Relaxed structures: Fm-3m Rh2P(111) on Fm-3m Cu(111)

3 cells of Rh2P(111) on 7 of Cu(111), with [1-21] along [2-31]; the film is strained by −0.8% and −0.8% in the plane and +1.2% along its normal. The learned potential PET-MAD placed the film on the substrate, for up to three pairs of terminations. DFT then relaxed up to 6 Å on each side of the interface, with the rest of the substrate held and the rest of the film rigid, and the same atoms of each slab alone.

The interface (42 Cu, 12 P and 24 Rh atoms), relaxed in r2SCAN+rVV10:
78
Lattice="-1.262 6.5574 0 -5.0479 -4.3716 0 0 0 38.4" pbc="T T F"
Cu -5.047 -1.462 7.518
Cu -2.523 -1.462 7.518
Cu -3.785 0.724 7.518
Cu -1.261 0.724 7.518
Cu -5.047 2.91 7.518
Cu -2.523 2.91 7.518
Cu -1.261 5.095 7.518
Cu -5.048 -2.92 9.545
Cu -3.786 -0.734 9.545
Cu -1.262 -0.734 9.545
Cu -5.048 1.452 9.545
Cu -2.524 1.452 9.545
Cu -3.786 3.638 9.545
Cu -1.262 3.638 9.545
Cu -3.781 -2.184 11.578
Cu -5.043 0.002 11.578
Cu -2.519 0.002 11.578
Cu -6.305 2.188 11.578
Cu -3.781 2.188 11.578
Cu -1.257 2.188 11.578
Cu -2.519 4.374 11.578
Cu -5.073 -1.465 13.631
Cu -2.516 -1.449 13.635
Cu -3.787 0.73 13.595
Cu -1.245 0.716 13.628
Cu -5.047 2.939 13.63
Cu -2.537 2.922 13.636
Cu -1.263 5.088 13.636
Cu -3.811 -0.741 15.611
Cu -2.501 1.436 15.611
Cu -5.043 1.48 15.613
Cu -5.048 -2.92 15.729
Cu -1.212 -0.757 15.724
Cu -1.309 3.611 15.729
Cu -3.787 3.695 15.724
Cu -2.568 -0.037 17.567
Cu -5.042 0.056 17.57
Cu -3.727 2.16 17.566
Cu -3.811 -2.138 17.817
Cu -1.287 2.131 17.818
Cu -6.245 2.184 17.818
Cu -2.517 4.366 18.081
Rh -5.462 -0.771 19.83
Rh -1.653 0.018 19.831
Rh -4.246 2.922 19.829
P -3.785 0.724 20.642
P -2.525 4.366 20.606
P -5.05 -2.92 20.652
Rh -3.353 -1.445 21.428
Rh -5.881 1.432 21.43
Rh -2.125 2.185 21.427
Rh -5.049 -2.919 23.016
Rh -3.787 0.724 23.035
Rh -2.526 4.367 23.023
P -3.362 -1.461 23.833
P -5.891 1.448 23.833
P -2.107 2.184 23.832
Rh -5.468 -0.739 24.636
Rh -1.678 -0.003 24.637
Rh -4.209 2.911 24.636
Rh -3.359 -1.464 26.234
Rh -5.883 1.45 26.234
Rh -2.097 2.179 26.234
P -5.464 -0.735 27.029
P -1.679 -0.007 27.029
P -4.202 2.907 27.029
Rh -5.042 -2.922 27.831
Rh -3.78 0.721 27.831
Rh -2.518 4.364 27.831
Rh -5.462 -0.738 29.406
Rh -1.676 -0.009 29.406
Rh -4.2 2.905 29.406
P -5.041 -2.923 30.227
P -3.779 0.72 30.227
P -2.517 4.363 30.227
Rh -3.358 -1.468 30.972
Rh -5.881 1.447 30.972
Rh -2.095 2.176 30.972

The strained slab of Fm-3m Rh2P(111) alone (12 P and 24 Rh atoms), relaxed in r2SCAN+rVV10:
36
Lattice="-1.262 6.5574 0 -5.0479 -4.3716 0 0 0 25.6" pbc="T T F"
Rh -5.477 -0.729 7.249
Rh -1.691 0 7.249
Rh -4.215 2.914 7.249
P -5.053 -2.916 7.996
P -3.791 0.727 7.996
P -2.529 4.37 7.996
Rh -3.371 -1.458 8.808
Rh -5.895 1.456 8.808
Rh -2.109 2.185 8.808
Rh -5.061 -2.913 10.393
Rh -3.799 0.73 10.393
Rh -2.537 4.373 10.393
P -3.378 -1.456 11.198
P -5.902 1.459 11.198
P -2.116 2.187 11.198
Rh -5.48 -0.728 11.998
Rh -1.694 0.001 11.998
Rh -4.218 2.915 11.998
Rh -3.37 -1.458 13.596
Rh -5.894 1.456 13.596
Rh -2.109 2.185 13.596
P -5.476 -0.729 14.391
P -1.69 -0.001 14.391
P -4.214 2.914 14.391
Rh -5.053 -2.916 15.194
Rh -3.791 0.727 15.194
Rh -2.529 4.37 15.194
Rh -5.473 -0.732 16.768
Rh -1.687 -0.003 16.768
Rh -4.211 2.911 16.768
P -5.052 -2.917 17.59
P -3.79 0.726 17.59
P -2.528 4.369 17.59
Rh -3.369 -1.461 18.334
Rh -5.893 1.453 18.334
Rh -2.107 2.182 18.334
